Relaxed structures: P63/mmc Hf(10-10) on Pnma IrGe(001)

6 cells of Hf(10-10) on 5 of IrGe(001), with [1-210] along [1-10]; the film is strained by +3.9% and −1.0% in the plane and −1.1% along its normal. The learned potential PET-MAD placed the film on the substrate, for up to three pairs of terminations. DFT then relaxed up to 6 Å on each side of the interface, with the rest of the substrate held and the rest of the film rigid, and the same atoms of each slab alone.

The interface (Ge40Hf60Ir40), relaxed in r2SCAN+rVV10:
140
Lattice="3.5508 5.5598 0 -14.2032 5.5598 0 0 0 38.4" pbc="T T F"
Ge -2.662 1.665 7.002
Ge 0.889 1.665 7.002
Ge -9.763 7.224 7.002
Ge -6.212 7.224 7.002
Ge -2.661 7.224 7.002
Ir -11.542 5.581 7.708
Ir -7.991 5.581 7.708
Ir -4.441 5.581 7.708
Ir -0.89 5.581 7.708
Ir 2.661 5.581 7.708
Ir -4.438 2.823 8.144
Ir -0.887 2.823 8.144
Ir -11.54 8.383 8.144
Ir -7.989 8.383 8.144
Ir -4.438 8.383 8.144
Ge -9.765 4.479 8.969
Ge -6.214 4.479 8.969
Ge -2.663 4.479 8.969
Ge 0.888 4.479 8.969
Ge -9.765 10.038 8.969
Ge -0.888 1.095 9.942
Ge -11.54 6.654 9.942
Ge -7.99 6.654 9.942
Ge -4.439 6.654 9.942
Ge -0.888 6.654 9.942
Ir -6.216 2.783 10.753
Ir -2.665 2.783 10.753
Ir 0.886 2.783 10.753
Ir -9.766 8.342 10.753
Ir -6.216 8.342 10.753
Ir -13.316 5.566 11.271
Ir -9.765 5.566 11.271
Ir -6.215 5.566 11.271
Ir -2.664 5.566 11.271
Ir 0.887 5.566 11.271
Ge -7.989 3.842 12.103
Ge -4.439 3.842 12.103
Ge -0.888 3.842 12.103
Ge -11.54 9.402 12.103
Ge -7.989 9.402 12.103
Ge -2.663 1.718 13.076
Ge 0.888 1.718 13.076
Ge -9.765 7.277 13.076
Ge -6.214 7.277 13.076
Ge -2.663 7.277 13.076
Ir -4.462 5.523 13.92
Ir -11.598 5.567 13.886
Ir 2.678 5.565 13.934
Ir -7.913 5.572 13.962
Ir -0.966 5.555 13.972
Ir -0.874 2.785 14.417
Ir -4.391 8.313 14.389
Ir -11.508 8.365 14.387
Ir -8.003 8.352 14.406
Ir -4.472 2.739 14.468
Ge -9.745 4.452 15.04
Ge 0.853 4.519 15.209
Ge -6.217 4.381 15.319
Ge -2.698 4.38 15.251
Ge -9.757 9.96 15.274
Ge -11.345 6.626 16.105
Ge -0.997 1.101 16.186
Ge -4.384 6.493 16.192
Ge -8.042 6.794 16.266
Ge -1.254 6.752 16.374
Ir -5.991 8.31 16.733
Ir 1.278 2.819 16.93
Ir -2.765 2.646 16.979
Ir -9.861 8.298 17.309
Ir -6.66 2.753 17.401
Ir -13.268 5.711 17.371
Ir -6.324 5.6 17.571
Ir 0.185 5.433 17.878
Ge -8.493 4.482 18.082
Ge 2.472 4.611 18.139
Ge -0.671 2.974 18.206
Ir -3.093 5.626 18.315
Ir -10.597 5.657 18.262
Ge -7.717 8.848 18.287
Ge -4.614 3.63 18.35
Hf -5.089 7.341 19.223
Hf -11.609 7.645 19.407
Hf -2.817 1.84 19.644
Hf -9.546 10.179 19.792
Hf -1.109 4.805 20.03
Hf -6.869 4.592 20.093
Hf -8.606 7.059 20.121
Hf -2.215 7.501 20.365
Hf -10.1 4.297 20.608
Hf -0.044 1.82 20.771
Hf -4.015 4.713 20.799
Hf 1.76 4.705 20.8
Hf -12.031 6.102 22.434
Hf -6.1 6.321 22.369
Hf -10.264 8.73 22.367
Hf -7.916 3.143 22.453
Hf -0.221 6.232 22.518
Hf -2.023 3.271 22.593
Hf -9.064 5.983 23.206
Hf 0.949 3.301 23.34
Hf -5.022 3.44 23.288
Hf -3.155 6.068 23.336
Hf -7.359 8.903 23.331
Hf -0.809 0.458 23.376
Hf -2.885 1.92 25.199
Hf -7.028 4.7 25.199
Hf -1.11 4.7 25.199
Hf -11.17 7.48 25.199
Hf -5.252 7.48 25.199
Hf -9.395 10.26 25.199
Hf 0.074 1.92 26.055
Hf -9.987 4.7 26.055
Hf -4.069 4.7 26.055
Hf 1.849 4.7 26.055
Hf -8.212 7.48 26.055
Hf -2.294 7.48 26.055
Hf -7.918 3.31 27.922
Hf -2 3.31 27.922
Hf -12.061 6.09 27.922
Hf -6.143 6.09 27.922
Hf -0.225 6.09 27.922
Hf -10.286 8.869 27.922
Hf -0.815 0.531 28.791
Hf -4.957 3.311 28.791
Hf 0.96 3.311 28.791
Hf -9.1 6.091 28.791
Hf -3.182 6.091 28.791
Hf -7.325 8.871 28.791
Hf -2.889 1.913 30.589
Hf -7.032 4.693 30.589
Hf -1.114 4.693 30.589
Hf -11.174 7.473 30.589
Hf -5.256 7.473 30.589
Hf -9.399 10.253 30.589
Hf 0.067 1.916 31.421
Hf -9.993 4.696 31.421
Hf -4.075 4.696 31.421
Hf 1.843 4.696 31.421
Hf -8.218 7.475 31.421
Hf -2.3 7.475 31.421

The strained slab of P63/mmc Hf(10-10) alone (Hf60), relaxed in r2SCAN+rVV10:
60
Lattice="3.5508 5.5598 0 -14.2032 5.5598 0 0 0 25.6" pbc="T T F"
Hf -2.976 1.859 7.02
Hf -6.946 4.983 7.02
Hf -1.028 4.983 7.02
Hf -11.261 7.419 7.02
Hf -5.343 7.418 7.02
Hf -9.313 10.543 7.019
Hf 0.034 2.059 7.81
Hf -9.956 4.784 7.809
Hf -4.038 4.784 7.81
Hf 1.88 4.784 7.809
Hf -8.251 7.619 7.809
Hf -2.333 7.619 7.809
Hf -7.92 3.421 9.651
Hf -2.002 3.421 9.651
Hf -12.063 6.2 9.671
Hf -6.145 6.2 9.671
Hf -0.227 6.201 9.671
Hf -10.287 8.98 9.651
Hf -0.819 0.641 10.484
Hf -4.961 3.421 10.487
Hf 0.957 3.421 10.487
Hf -9.104 6.201 10.484
Hf -3.186 6.201 10.484
Hf -7.329 8.98 10.487
Hf -2.889 2.031 12.371
Hf -7.032 4.811 12.371
Hf -1.114 4.811 12.371
Hf -11.175 7.591 12.371
Hf -5.257 7.591 12.371
Hf -9.399 10.371 12.371
Hf 0.069 2.031 13.227
Hf -9.991 4.811 13.227
Hf -4.073 4.811 13.227
Hf 1.845 4.811 13.227
Hf -8.216 7.591 13.227
Hf -2.298 7.591 13.227
Hf -7.923 3.42 15.094
Hf -2.005 3.42 15.094
Hf -12.065 6.2 15.094
Hf -6.147 6.2 15.094
Hf -0.229 6.2 15.094
Hf -10.29 8.98 15.094
Hf -0.819 0.642 15.963
Hf -4.962 3.421 15.963
Hf 0.956 3.421 15.963
Hf -9.104 6.201 15.963
Hf -3.187 6.201 15.963
Hf -7.329 8.981 15.963
Hf -2.893 2.024 17.761
Hf -7.036 4.804 17.761
Hf -1.118 4.804 17.761
Hf -11.179 7.584 17.761
Hf -5.261 7.584 17.761
Hf -9.403 10.363 17.761
Hf 0.063 2.026 18.593
Hf -9.998 4.806 18.593
Hf -4.08 4.806 18.593
Hf 1.838 4.806 18.593
Hf -8.222 7.586 18.593
Hf -2.304 7.586 18.593
